Relaxed crystal structures

TlEuS2 (R-3m), relaxed in r2SCAN:
{"group": "R-3m", "cell": {"a": 4.174, "c": 21.597}, "sites": [["Tl", "3a", 0, 0, 0], ["Eu", "3b", 0, 0, 0.5], ["S", "6c", 0, 0, 0.2354]]}

NbS (Pnma), no spin, relaxed in r2SCAN:
{"group": "Pnma", "cell": {"a": 6.461, "b": 3.327, "c": 5.967}, "sites": [["Nb", "4c", 0.0103, 0.25, 0.1978], ["S", "4c", 0.2194, 0.25, 0.5767]]}

TiNbS2 (P21/m), relaxed in r2SCAN:
{"group": "P2_1/m", "cell": {"a": 6.278, "b": 3.389, "c": 5.92, "beta": 90.07}, "sites": [["Nb", "2e", 0.012, 0.25, 0.191], ["Ti", "2e", 0.5126, 0.25, 0.3077], ["S", "2e", 0.2243, 0.25, 0.5771], ["S", "2e", 0.7111, 0.25, 0.9196]]}

NbVS2 (P21/m), no spin, relaxed in r2SCAN:
{"group": "P2_1/m", "cell": {"a": 6.149, "b": 3.278, "c": 5.873, "beta": 90}, "sites": [["Nb", "2e", 0.0099, 0.25, 0.2011], ["V", "2e", 0.5101, 0.25, 0.3052], ["S", "2e", 0.2366, 0.25, 0.5766], ["S", "2e", 0.7048, 0.25, 0.9206]]}

ScNbS2 (P21/m), relaxed in r2SCAN:
{"group": "P2_1/m", "cell": {"a": 6.631, "b": 3.427, "c": 5.939, "beta": 89.73}, "sites": [["Nb", "2e", 0.0062, 0.25, 0.1964], ["Sc", "2e", 0.5078, 0.25, 0.2697], ["S", "2e", 0.2263, 0.25, 0.5802], ["S", "2e", 0.7356, 0.25, 0.911]]}

ScNbS2 (R-3m), no spin, relaxed in r2SCAN:
{"group": "R-3m", "cell": {"a": 3.61, "c": 17.863}, "sites": [["Sc", "3a", 0, 0, 0], ["Nb", "3b", 0, 0, 0.5], ["S", "6c", 0, 0, 0.2498]]}

PtS (P42/mmc), no spin, relaxed in r2SCAN:
{"group": "P4_2/mmc", "cell": {"a": 3.495, "c": 6.112}, "sites": [["Pt", "2c", 0, 0.5, 0], ["S", "2e", 0, 0, 0.25]]}

InGaS2 (P2/m), relaxed in r2SCAN:
{"group": "P2/m", "cell": {"a": 5.247, "b": 3.787, "c": 9.878, "beta": 92.38}, "sites": [["Ga", "2m", 0.0958, 0, 0.1165], ["In", "2n", 0.6057, 0.5, 0.3723], ["S", "2m", 0.906, 0, 0.3264], ["S", "2n", 0.3556, 0.5, 0.1497]]}

PbSnS2 (P21/m), relaxed in r2SCAN:
{"group": "P2_1/m", "cell": {"a": 11.645, "b": 4.071, "c": 4.435, "beta": 88.54}, "sites": [["Pb", "2e", 0.1287, 0.25, 0.1427], ["Sn", "2e", 0.618, 0.25, 0.3604], ["S", "2e", 0.3581, 0.25, 0.0242], ["S", "2e", 0.8428, 0.25, 0.4409]]}
